Relaxed structures from a DFT study of the hcp Ru(0001) / 3.5 Si atoms per nm² / hcp Ru(0001) junction

They can include metastable forms and reference structures, such as a clean host or a free molecule. Learned potentials proposed many of the starting structures, and made any amorphous part.

The stack (88 Ru and 2 Si atoms), relaxed in r2SCAN under constraints:
90
Lattice="8.1127 0 0 -4.0563 7.0258 0 0 0 33" pbc="T T F"
Ru 0 1.561 6.5
Ru 2.704 1.561 6.5
Ru 5.408 1.561 6.5
Ru -1.352 3.903 6.5
Ru 1.352 3.903 6.5
Ru 4.056 3.903 6.5
Ru -2.704 6.245 6.5
Ru 0 6.245 6.5
Ru 2.704 6.245 6.5
Ru 0 0 8.631
Ru 2.704 0 8.631
Ru 5.408 0 8.631
Ru -1.352 2.342 8.631
Ru 1.352 2.342 8.631
Ru 4.056 2.342 8.631
Ru -2.704 4.684 8.631
Ru 0 4.684 8.631
Ru 2.704 4.684 8.631
Ru 5.407 1.559 10.744
Ru -1.349 3.902 10.746
Ru 4.055 3.901 10.739
Ru -2.703 6.247 10.739
Ru 0.001 6.247 10.744
Ru -0.001 1.56 10.751
Ru 2.707 1.56 10.782
Ru 1.353 3.905 10.751
Ru 2.704 6.245 10.753
Ru 2.707 0.007 12.892
Ru 1.357 2.341 12.89
Ru 4.054 2.339 12.891
Ru 6.758 2.344 12.889
Ru -2.703 4.684 12.887
Ru -0.002 4.688 12.89
Ru 2.708 4.687 12.878
Ru -4.056 7.024 12.877
Ru 1.357 7.025 12.905
Ru -0.021 1.55 15.014
Ru 5.444 1.538 15.026
Si 2.696 1.565 14.98
Ru -1.352 3.903 15.021
Ru 1.351 3.927 15.015
Ru 4.061 3.928 15.016
Ru -2.725 6.229 15.016
Ru 0.039 6.226 15.026
Ru 2.693 6.252 15.026
Ru 0.025 0.012 17.149
Ru 2.672 0.024 17.137
Ru 1.366 2.335 17.137
Ru -1.328 2.359 17.147
Ru 4.021 2.361 17.137
Ru -2.702 4.685 17.142
Ru -0.002 4.66 17.147
Ru 2.708 4.66 17.148
Si 1.363 7.023 17.183
Ru 0.003 1.563 19.286
Ru 2.703 1.563 19.258
Ru 5.409 1.555 19.272
Ru -1.35 3.903 19.276
Ru 1.352 3.901 19.285
Ru 4.062 3.9 19.273
Ru -2.698 6.244 19.274
Ru 0.006 6.248 19.272
Ru 2.703 6.247 19.273
Ru 0.005 0.001 21.412
Ru 2.709 0.002 21.419
Ru 5.409 0.001 21.381
Ru -1.35 2.34 21.424
Ru 1.356 2.342 21.41
Ru 4.059 2.34 21.419
Ru -2.704 4.685 21.417
Ru 0.005 4.686 21.424
Ru 2.707 4.682 21.412
Ru 0.004 1.561 23.532
Ru 2.708 1.561 23.532
Ru 5.412 1.561 23.532
Ru -1.348 3.903 23.532
Ru 1.356 3.903 23.532
Ru 4.06 3.903 23.532
Ru -2.7 6.245 23.532
Ru 0.004 6.245 23.532
Ru 2.708 6.245 23.532
Ru 0.004 -0.001 25.663
Ru 2.708 -0.001 25.663
Ru 5.412 -0.001 25.663
Ru -1.348 2.341 25.663
Ru 1.356 2.341 25.663
Ru 4.06 2.341 25.663
Ru -2.7 4.683 25.663
Ru 0.004 4.683 25.663
Ru 2.708 4.683 25.663

The stack (88 Ru and 2 Si atoms), relaxed in r2SCAN under constraints:
90
Lattice="8.1127 0 0 -4.0563 7.0258 0 0 0 33" pbc="T T F"
Ru 0 1.561 6.5
Ru 2.704 1.561 6.5
Ru 5.408 1.561 6.5
Ru -1.352 3.903 6.5
Ru 1.352 3.903 6.5
Ru 4.056 3.903 6.5
Ru -2.704 6.245 6.5
Ru 0 6.245 6.5
Ru 2.704 6.245 6.5
Ru 0 0 8.631
Ru 2.704 0 8.631
Ru 5.408 0 8.631
Ru -1.352 2.342 8.631
Ru 1.352 2.342 8.631
Ru 4.056 2.342 8.631
Ru -2.704 4.684 8.631
Ru 0 4.684 8.631
Ru 2.704 4.684 8.631
Ru 0 1.56 10.744
Ru 2.704 1.56 10.744
Ru 1.352 3.902 10.745
Ru 5.408 1.564 10.754
Ru -1.352 3.902 10.755
Ru 4.056 3.902 10.755
Ru -2.704 6.245 10.755
Ru -0.003 6.242 10.754
Ru 2.707 6.242 10.754
Ru 2.706 0.003 12.883
Ru 5.408 0 12.894
Ru 8.11 0.003 12.883
Ru 1.352 2.342 12.919
Ru 4.056 2.34 12.883
Ru 6.761 2.34 12.883
Ru -2.705 4.685 12.913
Ru 0.001 4.685 12.882
Ru 2.702 4.685 12.882
Ru 0.012 1.567 15.022
Ru 2.691 1.567 15.022
Ru 5.408 1.558 15.017
Ru -1.366 3.909 15.013
Ru 1.352 3.888 15.024
Ru 4.069 3.909 15.013
Ru -2.705 6.229 15.015
Ru 0.001 6.243 15.018
Ru 2.703 6.243 15.018
Ru 5.408 0 17.141
Ru 4.074 2.338 17.142
Ru 6.742 2.338 17.142
Ru -0.011 4.703 17.142
Ru 2.715 4.703 17.142
Ru -1.34 7.013 17.142
Ru 4.043 7.013 17.142
Si 1.352 2.344 17.163
Si -2.705 4.685 17.167
Ru 0.007 1.565 19.272
Ru 2.696 1.565 19.272
Ru 5.408 1.559 19.277
Ru -1.359 3.905 19.285
Ru 1.352 3.892 19.269
Ru 4.062 3.905 19.285
Ru -2.705 6.237 19.283
Ru 0 6.244 19.276
Ru 2.703 6.244 19.276
Ru 2.704 0 21.424
Ru 8.111 0 21.424
Ru 1.352 2.342 21.383
Ru 4.057 2.341 21.424
Ru 6.759 2.341 21.424
Ru -2.705 4.684 21.386
Ru 0 4.684 21.423
Ru 2.703 4.684 21.423
Ru 1.352 7.025 21.41
Ru -0.001 1.56 23.529
Ru 2.704 1.56 23.529
Ru 5.408 1.56 23.529
Ru -1.353 3.902 23.529
Ru 1.352 3.902 23.529
Ru 4.056 3.902 23.529
Ru -2.705 6.244 23.529
Ru -0.001 6.244 23.529
Ru 2.704 6.244 23.529
Ru 1.352 2.341 25.66
Ru 4.056 2.341 25.66
Ru 6.76 2.341 25.66
Ru -0.001 4.682 25.66
Ru 2.704 4.682 25.66
Ru 5.408 4.682 25.66
Ru -1.353 7.024 25.66
Ru 1.352 7.024 25.66
Ru 4.056 7.024 25.66

The stack (88 Ru and 2 Si atoms), relaxed in r2SCAN under constraints:
90
Lattice="8.1127 0 0 -4.0563 7.0258 0 0 0 33" pbc="T T F"
Ru 0 1.561 6.5
Ru 2.704 1.561 6.5
Ru 5.408 1.561 6.5
Ru -1.352 3.903 6.5
Ru 1.352 3.903 6.5
Ru 4.056 3.903 6.5
Ru -2.704 6.245 6.5
Ru 0 6.245 6.5
Ru 2.704 6.245 6.5
Ru 0 0 8.631
Ru 2.704 0 8.631
Ru 5.408 0 8.631
Ru -1.352 2.342 8.631
Ru 1.352 2.342 8.631
Ru 4.056 2.342 8.631
Ru -2.704 4.684 8.631
Ru 0 4.684 8.631
Ru 2.704 4.684 8.631
Ru 0.003 1.556 10.744
Ru 2.702 1.556 10.744
Ru -1.351 3.905 10.739
Ru 4.056 3.905 10.739
Ru -2.704 6.246 10.75
Ru -0.003 6.244 10.744
Ru 2.707 6.245 10.744
Ru 5.408 1.561 10.771
Ru 1.352 3.903 10.763
Ru 5.408 0.011 12.887
Ru -1.353 2.347 12.877
Ru 1.352 2.336 12.889
Ru 4.057 2.347 12.877
Ru -2.704 4.685 12.889
Ru 0.005 4.689 12.889
Ru 2.699 4.689 12.889
Ru -1.347 7.02 12.893
Ru 4.051 7.02 12.893
Si 5.408 1.638 14.945
Ru 0.032 1.541 15.019
Ru 2.673 1.541 15.019
Ru -1.349 3.933 15.02
Ru 1.352 3.886 15.019
Ru 4.053 3.933 15.02
Ru -2.704 6.229 15.023
Ru 0.018 6.264 15.049
Ru 2.686 6.265 15.049
Ru 4.074 2.284 17.125
Ru 6.743 2.284 17.125
Ru 1.352 2.32 17.151
Ru -0.003 4.615 17.154
Ru 2.707 4.615 17.154
Ru 5.408 4.663 17.155
Si 1.352 6.91 17.229
Ru -4.025 7.007 17.155
Ru -1.384 7.007 17.155
Ru -0.005 1.528 19.281
Ru 2.71 1.528 19.281
Ru 5.408 1.511 19.287
Ru -1.357 3.859 19.285
Ru 1.352 3.863 19.285
Ru 4.062 3.859 19.285
Ru -2.704 6.212 19.285
Ru 0.001 6.201 19.297
Ru 2.703 6.201 19.297
Ru 1.352 2.303 21.424
Ru 4.053 2.304 21.43
Ru 6.764 2.304 21.431
Ru -0.001 4.643 21.435
Ru 2.705 4.643 21.435
Ru 5.408 4.645 21.411
Ru -1.355 6.993 21.431
Ru 1.352 6.988 21.403
Ru 4.059 6.993 21.43
Ru 0 1.522 23.543
Ru 2.704 1.522 23.543
Ru 5.409 1.522 23.543
Ru -1.352 3.864 23.543
Ru 1.352 3.864 23.543
Ru 4.056 3.864 23.543
Ru -2.704 6.206 23.543
Ru 0 6.206 23.543
Ru 2.704 6.206 23.543
Ru 1.352 2.303 25.674
Ru 4.056 2.303 25.674
Ru 6.761 2.303 25.674
Ru 0 4.645 25.674
Ru 2.704 4.645 25.674
Ru 5.409 4.645 25.674
Ru -1.352 6.987 25.674
Ru 1.352 6.987 25.674
Ru 4.056 6.987 25.674

The stack (88 Ru and 2 Si atoms), relaxed in r2SCAN under constraints:
90
Lattice="8.1127 0 0 -4.0563 7.0258 0 0 0 33" pbc="T T F"
Ru 0 1.561 6.5
Ru 2.704 1.561 6.5
Ru 5.408 1.561 6.5
Ru -1.352 3.903 6.5
Ru 1.352 3.903 6.5
Ru 4.056 3.903 6.5
Ru -2.704 6.245 6.5
Ru 0 6.245 6.5
Ru 2.704 6.245 6.5
Ru 0 0 8.631
Ru 2.704 0 8.631
Ru 5.408 0 8.631
Ru -1.352 2.342 8.631
Ru 1.352 2.342 8.631
Ru 4.056 2.342 8.631
Ru -2.704 4.684 8.631
Ru 0 4.684 8.631
Ru 2.704 4.684 8.631
Ru 0 1.558 10.745
Ru 1.354 3.9 10.742
Ru -2.705 6.246 10.746
Ru -0.001 6.247 10.743
Ru 2.706 1.561 10.787
Ru 5.408 1.56 10.753
Ru -1.357 3.9 10.755
Ru 4.056 3.902 10.753
Ru 2.705 6.244 10.754
Ru 2.696 0.009 12.898
Ru -1.348 2.337 12.892
Ru 1.355 2.331 12.896
Ru 4.049 2.338 12.907
Ru -2.706 4.691 12.892
Ru 0.001 4.684 12.88
Ru 2.703 4.687 12.883
Ru 1.354 7.024 12.882
Ru 4.053 7.024 12.894
Ru -0.037 1.529 15.026
Ru 5.429 1.544 15.004
Si 2.709 1.564 15.018
Ru -1.352 3.903 14.988
Ru 1.354 3.92 14.996
Ru 4.052 3.928 15.003
Ru -2.75 6.229 15.025
Ru 0.018 6.236 14.996
Ru 2.715 6.251 15.022
Ru -0.002 4.682 17.122
Ru 4.064 2.347 17.193
Ru -1.384 2.398 17.156
Ru 1.362 2.393 17.165
Ru -2.671 4.629 17.153
Ru 2.661 4.627 17.167
Ru -1.302 7.009 17.164
Ru 1.281 7.016 17.169
Si 4.028 7.01 17.2
Ru 1.336 0.774 19.3
Ru 4.05 0.78 19.335
Ru 6.761 0.771 19.314
Ru 0.004 3.114 19.308
Ru 2.699 3.121 19.336
Ru 5.397 3.119 19.311
Ru -1.361 5.476 19.308
Ru 1.356 5.469 19.334
Ru 4.046 5.473 19.313
Ru 5.404 0 21.445
Ru 8.11 0 21.421
Ru 1.343 2.337 21.447
Ru 6.758 2.342 21.438
Ru -0.009 4.681 21.413
Ru 2.7 4.682 21.445
Ru 5.406 4.684 21.438
Ru -1.363 7.023 21.447
Ru 4.051 2.341 21.457
Ru 1.347 0.78 23.561
Ru 4.051 0.78 23.561
Ru 6.755 0.78 23.561
Ru -0.005 3.122 23.561
Ru 2.699 3.122 23.561
Ru 5.403 3.122 23.561
Ru -1.357 5.464 23.561
Ru 1.347 5.464 23.561
Ru 4.051 5.464 23.561
Ru 2.699 0 25.692
Ru 5.403 0 25.692
Ru 8.107 0 25.692
Ru 1.347 2.342 25.692
Ru 4.051 2.342 25.692
Ru 6.755 2.342 25.692
Ru -0.005 4.684 25.692
Ru 2.699 4.684 25.692
Ru 5.403 4.684 25.692

The stack (88 Ru and 2 Si atoms), relaxed in r2SCAN under constraints:
90
Lattice="8.1127 0 0 -4.0563 7.0258 0 0 0 33" pbc="T T F"
Ru 0 1.561 6.5
Ru 2.704 1.561 6.5
Ru 5.408 1.561 6.5
Ru -1.352 3.903 6.5
Ru 1.352 3.903 6.5
Ru 4.056 3.903 6.5
Ru -2.704 6.245 6.5
Ru 0 6.245 6.5
Ru 2.704 6.245 6.5
Ru 0 0 8.631
Ru 2.704 0 8.631
Ru 5.408 0 8.631
Ru -1.352 2.342 8.631
Ru 1.352 2.342 8.631
Ru 4.056 2.342 8.631
Ru -2.704 4.684 8.631
Ru 0 4.684 8.631
Ru 2.704 4.684 8.631
Ru -0.006 1.559 10.744
Ru 2.705 1.561 10.747
Ru -1.356 3.899 10.744
Ru 1.352 3.903 10.735
Ru 0.001 6.244 10.747
Ru 5.41 1.562 10.77
Ru 4.059 3.904 10.754
Ru -2.708 6.243 10.779
Ru 2.707 6.246 10.754
Ru -0.004 0.012 12.883
Ru 2.713 0.005 12.857
Ru 5.403 0.009 12.879
Ru 1.35 2.342 12.856
Ru 4.061 2.333 12.878
Ru 6.749 2.335 12.892
Ru -2.696 4.675 12.884
Ru -0.001 4.683 12.856
Ru 2.697 4.681 12.881
Ru 0.055 1.545 15.028
Si 5.385 1.545 14.992
Ru 2.638 1.552 15.022
Ru 1.365 3.909 14.999
Ru -1.338 3.955 15.026
Ru 4.029 3.96 15.036
Ru -0.039 6.189 15.024
Ru 2.742 6.191 15.039
Ru -2.701 6.244 15.07
Ru 1.375 0.772 17.196
Ru 4.072 0.787 17.169
Ru 6.719 0.765 17.167
Si 0.01 3.125 17.173
Ru 2.729 3.105 17.187
Ru 5.376 3.091 17.165
Ru -1.346 5.481 17.196
Ru 1.353 5.489 17.188
Ru 4.061 5.464 17.203
Ru -0.004 1.571 19.293
Ru 2.711 1.56 19.309
Ru 5.41 1.56 19.298
Ru -1.345 3.892 19.296
Ru 1.349 3.899 19.285
Ru 4.065 3.899 19.299
Ru -2.699 6.246 19.312
Ru 0.003 6.249 19.308
Ru 2.707 6.252 19.3
Ru 1.355 0.783 21.449
Ru 4.061 0.78 21.437
Ru 6.763 0.782 21.446
Ru 0.005 3.123 21.404
Ru 2.708 3.122 21.439
Ru 5.413 3.119 21.446
Ru -1.347 5.462 21.449
Ru 1.356 5.464 21.439
Ru 4.056 5.461 21.436
Ru 0.004 1.562 23.561
Ru 2.708 1.562 23.561
Ru 5.412 1.562 23.561
Ru -1.348 3.904 23.561
Ru 1.356 3.904 23.561
Ru 4.06 3.904 23.561
Ru -2.7 6.246 23.561
Ru 0.004 6.246 23.561
Ru 2.708 6.246 23.561
Ru 1.356 0.781 25.692
Ru 4.06 0.781 25.692
Ru 6.764 0.781 25.692
Ru 0.004 3.123 25.692
Ru 2.708 3.123 25.692
Ru 5.412 3.123 25.692
Ru -1.348 5.465 25.692
Ru 1.356 5.465 25.692
Ru 4.06 5.465 25.692

The stack (88 Ru and 2 Si atoms), relaxed in r2SCAN under constraints:
90
Lattice="8.1127 0 0 -4.0563 7.0258 0 0 0 33" pbc="T T F"
Ru 0 1.561 6.5
Ru 2.704 1.561 6.5
Ru 5.408 1.561 6.5
Ru -1.352 3.903 6.5
Ru 1.352 3.903 6.5
Ru 4.056 3.903 6.5
Ru -2.704 6.245 6.5
Ru 0 6.245 6.5
Ru 2.704 6.245 6.5
Ru 0 0 8.631
Ru 2.704 0 8.631
Ru 5.408 0 8.631
Ru -1.352 2.342 8.631
Ru 1.352 2.342 8.631
Ru 4.056 2.342 8.631
Ru -2.704 4.684 8.631
Ru 0 4.684 8.631
Ru 2.704 4.684 8.631
Ru 0.001 1.558 10.738
Ru 2.703 1.558 10.738
Ru -1.354 3.903 10.738
Ru 4.058 3.903 10.738
Ru -0.002 6.244 10.738
Ru 2.706 6.244 10.738
Ru 5.408 1.56 10.778
Ru 1.352 3.901 10.785
Ru -2.704 6.244 10.76
Ru 2.707 0.001 12.888
Ru 5.408 0.008 12.879
Ru 8.109 0.001 12.888
Ru 4.063 2.337 12.877
Ru 6.753 2.337 12.877
Ru 1.352 2.352 12.894
Ru 0.009 4.678 12.893
Ru 2.695 4.678 12.893
Ru 5.408 4.68 12.888
Ru -0.013 1.544 15.008
Ru 2.716 1.544 15.008
Si 5.408 1.56 15.021
Ru -1.371 3.9 15.008
Si 1.352 3.902 15.02
Ru 4.075 3.9 15.008
Ru -2.704 6.245 14.995
Ru -0.008 6.261 15.007
Ru 2.712 6.261 15.007
Ru 2.705 -0.001 17.159
Ru 8.111 -0.001 17.159
Ru 1.352 2.324 17.163
Ru -1.332 2.352 17.181
Ru 4.036 2.352 17.181
Ru -0.016 4.692 17.164
Ru 2.72 4.692 17.164
Ru 5.408 4.681 17.159
Ru 1.352 7.004 17.179
Ru 1.352 0.784 19.315
Ru 4.06 0.782 19.34
Ru 6.757 0.782 19.34
Ru -0.005 3.12 19.311
Ru 2.709 3.12 19.311
Ru 5.408 3.118 19.34
Ru -1.349 5.462 19.315
Ru 1.352 5.471 19.312
Ru 4.053 5.462 19.315
Ru 0 0 21.437
Ru 2.703 0 21.437
Ru -1.349 2.344 21.448
Ru 1.352 2.344 21.445
Ru 4.053 2.344 21.448
Ru -2.705 4.685 21.437
Ru 0.002 4.683 21.445
Ru 2.701 4.683 21.445
Ru 1.352 7.022 21.448
Ru 1.352 0.781 23.567
Ru 4.056 0.781 23.567
Ru 6.76 0.781 23.567
Ru -0.001 3.123 23.567
Ru 2.704 3.123 23.567
Ru 5.408 3.123 23.567
Ru -1.353 5.465 23.567
Ru 1.352 5.465 23.567
Ru 4.056 5.465 23.567
Ru -0.001 0.001 25.698
Ru 2.704 0.001 25.698
Ru 5.408 0.001 25.698
Ru -1.353 2.343 25.698
Ru 1.352 2.343 25.698
Ru 4.056 2.343 25.698
Ru -2.705 4.684 25.698
Ru -0.001 4.684 25.698
Ru 2.704 4.684 25.698

The stack (88 Ru and 2 Si atoms), relaxed in r2SCAN under constraints:
90
Lattice="8.1127 0 0 -4.0563 7.0258 0 0 0 33" pbc="T T F"
Ru 0 1.561 6.5
Ru 2.704 1.561 6.5
Ru 5.408 1.561 6.5
Ru -1.352 3.903 6.5
Ru 1.352 3.903 6.5
Ru 4.056 3.903 6.5
Ru -2.704 6.245 6.5
Ru 0 6.245 6.5
Ru 2.704 6.245 6.5
Ru 0 0 8.631
Ru 2.704 0 8.631
Ru 5.408 0 8.631
Ru -1.352 2.342 8.631
Ru 1.352 2.342 8.631
Ru 4.056 2.342 8.631
Ru -2.704 4.684 8.631
Ru 0 4.684 8.631
Ru 2.704 4.684 8.631
Ru -1.352 3.902 10.749
Ru 1.352 3.905 10.742
Ru 4.056 3.902 10.749
Ru 0.001 6.249 10.75
Ru 2.703 6.249 10.75
Ru -0.001 1.558 10.755
Ru 2.705 1.558 10.755
Ru 5.408 1.559 10.768
Ru -2.704 6.248 10.784
Ru 5.408 0.018 12.898
Ru 4.07 2.341 12.883
Ru 6.746 2.34 12.883
Ru 1.352 2.352 12.871
Ru 0.003 4.685 12.863
Ru 2.701 4.686 12.863
Ru 5.408 4.674 12.871
Ru -1.335 7.024 12.886
Ru 4.039 7.024 12.886
Ru 0.056 1.564 15.016
Ru 2.648 1.564 15.016
Si 5.408 1.589 15.03
Ru 1.352 3.899 14.991
Ru -1.32 3.956 15.01
Ru 4.023 3.956 15.01
Ru -2.705 6.245 15.029
Ru -0.028 6.199 15.029
Ru 2.73 6.199 15.03
Ru 1.352 0.782 17.198
Ru 4.029 0.828 17.198
Ru 6.787 0.828 17.198
Ru -0.033 3.071 17.218
Ru 2.737 3.071 17.218
Ru 5.408 3.127 17.237
Si 1.352 5.437 17.198
Ru -1.409 5.462 17.212
Ru 4.112 5.462 17.212
Ru 2.721 0.002 19.341
Ru 8.095 0.002 19.341
Ru 0.014 4.686 19.345
Ru 2.69 4.686 19.345
Ru 1.352 7.009 19.329
Ru 4.059 2.341 19.365
Ru 6.757 2.341 19.365
Ru 1.352 2.353 19.357
Ru 5.408 4.674 19.357
Ru 1.352 0.778 21.444
Ru 4.057 0.778 21.478
Ru 6.759 0.778 21.478
Ru -0.001 3.125 21.479
Ru 2.704 3.124 21.479
Ru 5.408 3.122 21.486
Ru -1.352 5.469 21.473
Ru 1.352 5.468 21.46
Ru 4.055 5.469 21.473
Ru -0.001 0.001 23.597
Ru 2.703 0.001 23.597
Ru 5.408 0.001 23.597
Ru -1.353 2.343 23.597
Ru 1.351 2.343 23.597
Ru 4.056 2.343 23.597
Ru -2.705 4.684 23.597
Ru -0.001 4.684 23.597
Ru 2.703 4.684 23.597
Ru 1.351 0.781 25.728
Ru 4.056 0.781 25.728
Ru 6.76 0.781 25.728
Ru -0.001 3.123 25.728
Ru 2.703 3.123 25.728
Ru 5.408 3.123 25.728
Ru -1.353 5.465 25.728
Ru 1.351 5.465 25.728
Ru 4.056 5.465 25.728

The stack (88 Ru and 2 Si atoms), relaxed in r2SCAN under constraints:
90
Lattice="8.1127 0 0 -4.0563 7.0258 0 0 0 33" pbc="T T F"
Ru 0 1.561 6.5
Ru 2.704 1.561 6.5
Ru 5.408 1.561 6.5
Ru -1.352 3.903 6.5
Ru 1.352 3.903 6.5
Ru 4.056 3.903 6.5
Ru -2.704 6.245 6.5
Ru 0 6.245 6.5
Ru 2.704 6.245 6.5
Ru 0 0 8.631
Ru 2.704 0 8.631
Ru 5.408 0 8.631
Ru -1.352 2.342 8.631
Ru 1.352 2.342 8.631
Ru 4.056 2.342 8.631
Ru -2.704 4.684 8.631
Ru 0 4.684 8.631
Ru 2.704 4.684 8.631
Ru 2.705 1.558 10.743
Ru 4.058 3.9 10.74
Ru -0.001 6.246 10.743
Ru 2.703 6.246 10.741
Ru -0.001 1.56 10.753
Ru 5.409 1.561 10.787
Ru -1.353 3.902 10.753
Ru 1.348 3.9 10.752
Ru -2.704 6.244 10.751
Ru 5.401 0.009 12.899
Ru 1.357 2.337 12.893
Ru 4.06 2.332 12.897
Ru 6.753 2.338 12.907
Ru -2.705 4.689 12.882
Ru -0.002 4.692 12.893
Ru 2.705 4.685 12.884
Ru -4.054 7.024 12.882
Ru -1.356 7.024 12.894
Ru 0.02 1.542 15.011
Ru 2.669 1.527 15.027
Si 5.414 1.565 15.02
Ru -1.357 3.929 15.011
Ru 1.354 3.904 14.99
Ru 4.057 3.921 14.999
Ru -0.047 6.231 15.026
Ru 2.721 6.235 14.998
Ru -2.692 6.252 15.023
Ru 1.324 2.395 17.139
Ru 0.031 4.633 17.138
Ru 2.703 4.682 17.101
Ru -1.346 2.345 17.162
Ru 4.059 2.387 17.152
Ru 5.368 4.635 17.151
Si -1.381 7.008 17.22
Ru 1.393 7.006 17.152
Ru 3.994 7.013 17.153
Ru 1.341 0.78 19.344
Ru 4.063 0.786 19.331
Ru 6.751 0.782 19.346
Ru -0.022 3.111 19.319
Ru 2.721 3.103 19.327
Ru 5.403 3.117 19.346
Ru -1.36 5.457 19.345
Ru 1.342 5.493 19.328
Ru 4.069 5.474 19.363
Ru 0.001 1.562 21.486
Ru 2.697 1.564 21.487
Ru 5.396 1.558 21.489
Ru -1.353 3.909 21.487
Ru 1.348 3.904 21.496
Ru 4.043 3.904 21.494
Ru -2.707 6.247 21.491
Ru -0.004 6.242 21.488
Ru 2.696 6.239 21.494
Ru 1.346 0.779 23.596
Ru 4.051 0.779 23.596
Ru 6.755 0.779 23.596
Ru -0.006 3.121 23.596
Ru 2.698 3.121 23.596
Ru 5.403 3.121 23.596
Ru -1.358 5.462 23.596
Ru 1.346 5.462 23.596
Ru 4.051 5.462 23.596
Ru -0.006 1.559 25.727
Ru 2.698 1.559 25.727
Ru 5.403 1.559 25.727
Ru -1.358 3.901 25.727
Ru 1.346 3.901 25.727
Ru 4.051 3.901 25.727
Ru -2.71 6.243 25.727
Ru -0.006 6.243 25.727
Ru 2.698 6.243 25.727

One of the parted halves (44 Ru and 1 Si atoms), relaxed in r2SCAN with the first 18 atoms held:
45
Lattice="8.1127 0 0 -4.0563 7.0258 0 0 0 33" pbc="T T F"
Ru 0 1.561 6.5
Ru 2.704 1.561 6.5
Ru 5.408 1.561 6.5
Ru -1.352 3.903 6.5
Ru 1.352 3.903 6.5
Ru 4.056 3.903 6.5
Ru -2.704 6.245 6.5
Ru 0 6.245 6.5
Ru 2.704 6.245 6.5
Ru 0 0 8.631
Ru 2.704 0 8.631
Ru 5.408 0 8.631
Ru -1.352 2.342 8.631
Ru 1.352 2.342 8.631
Ru 4.056 2.342 8.631
Ru -2.704 4.684 8.631
Ru 0 4.684 8.631
Ru 2.704 4.684 8.631
Ru -1.354 3.91 10.75
Ru 0 1.562 10.773
Ru 2.71 1.56 10.751
Ru 5.402 1.56 10.751
Ru 1.354 3.91 10.75
Ru 4.056 3.903 10.777
Ru -2.7 6.241 10.752
Ru 0 6.246 10.766
Ru 2.7 6.241 10.752
Ru 2.705 -0.001 12.909
Ru 5.408 0 12.91
Ru 1.358 2.345 12.868
Ru 4.056 2.335 12.93
Ru 6.754 2.345 12.868
Ru -2.697 4.688 12.928
Ru 0 4.686 12.909
Ru 2.697 4.688 12.929
Ru 4.056 7.021 12.87
Si -0.002 1.563 14.903
Ru 2.751 1.562 14.975
Ru 5.359 1.562 14.976
Ru -1.372 3.937 14.974
Ru 1.372 3.936 14.974
Ru 4.056 3.907 14.97
Ru -2.689 6.209 14.974
Ru 0.001 6.242 14.986
Ru 2.688 6.209 14.976

One of the parted halves (44 Ru and 1 Si atoms), relaxed in r2SCAN with the first 18 atoms held:
45
Lattice="8.1127 0 0 -4.0563 7.0258 0 0 0 33" pbc="T T F"
Ru -0.001 1.56 23.529
Ru 2.704 1.56 23.529
Ru 5.408 1.56 23.529
Ru -1.353 3.902 23.529
Ru 1.352 3.902 23.529
Ru 4.056 3.902 23.529
Ru -2.705 6.244 23.529
Ru -0.001 6.244 23.529
Ru 2.704 6.244 23.529
Ru 1.352 2.341 25.66
Ru 4.056 2.341 25.66
Ru 6.76 2.341 25.66
Ru -0.001 4.682 25.66
Ru 2.704 4.682 25.66
Ru 5.408 4.682 25.66
Ru -1.353 7.024 25.66
Ru 1.352 7.024 25.66
Ru 4.056 7.024 25.66
Ru -0.017 0.035 17.185
Ru 2.72 0.035 17.186
Ru 5.408 0.002 17.175
Ru -1.333 2.308 17.186
Ru 1.352 2.337 17.19
Ru 4.036 2.308 17.186
Ru 0.048 4.682 17.184
Ru 2.656 4.682 17.184
Si 5.407 4.679 17.257
Ru -0.008 1.556 19.231
Ru 2.711 1.556 19.232
Ru 1.352 3.909 19.23
Ru 5.408 1.558 19.252
Ru -1.347 3.899 19.292
Ru 4.05 3.899 19.292
Ru -2.705 6.249 19.29
Ru 0 6.244 19.25
Ru 2.703 6.245 19.25
Ru 2.708 0.003 21.408
Ru 8.108 0.003 21.408
Ru 1.351 2.341 21.382
Ru 4.054 2.334 21.41
Ru 6.762 2.334 21.41
Ru 0.005 4.684 21.409
Ru 2.698 4.684 21.409
Ru 5.408 4.682 21.387
Ru 1.351 7.024 21.395

One of the parted halves (53 Ru and 1 Si atoms), relaxed in r2SCAN with the first 18 atoms held:
54
Lattice="8.1127 0 0 -4.0563 7.0258 0 0 0 33" pbc="T T F"
Ru 0 1.561 6.5
Ru 2.704 1.561 6.5
Ru 5.408 1.561 6.5
Ru -1.352 3.903 6.5
Ru 1.352 3.903 6.5
Ru 4.056 3.903 6.5
Ru -2.704 6.245 6.5
Ru 0 6.245 6.5
Ru 2.704 6.245 6.5
Ru 0 0 8.631
Ru 2.704 0 8.631
Ru 5.408 0 8.631
Ru -1.352 2.342 8.631
Ru 1.352 2.342 8.631
Ru 4.056 2.342 8.631
Ru -2.704 4.684 8.631
Ru 0 4.684 8.631
Ru 2.704 4.684 8.631
Ru 0.001 1.562 10.744
Ru 2.703 1.562 10.744
Ru 5.408 1.561 10.748
Ru 1.352 3.901 10.743
Ru 0 6.245 10.749
Ru 2.704 6.245 10.749
Ru -1.353 3.903 10.755
Ru 4.056 3.904 10.755
Ru -2.705 6.245 10.755
Ru 5.408 0 12.919
Ru 1.351 2.341 12.913
Ru 4.062 2.343 12.891
Ru 6.754 2.342 12.892
Ru -2.705 4.684 12.909
Ru -0.004 4.688 12.891
Ru 2.708 4.688 12.891
Ru -1.351 7.02 12.891
Ru 4.054 7.02 12.892
Ru -0.003 1.562 14.999
Ru 2.705 1.562 14.999
Ru -1.354 3.905 15.044
Ru 1.351 3.905 14.998
Ru 4.057 3.905 15.044
Ru -2.705 6.242 15.044
Ru 5.408 1.566 15.051
Ru -0.006 6.241 15.052
Ru 2.709 6.242 15.052
Si 1.352 2.342 17.041
Ru 4.101 2.339 17.097
Ru 6.712 2.339 17.097
Ru -2.705 4.687 17.107
Ru -0.018 4.722 17.098
Ru 2.719 4.721 17.097
Ru -1.332 6.996 17.096
Ru 1.351 7.022 17.089
Ru 4.034 6.995 17.097
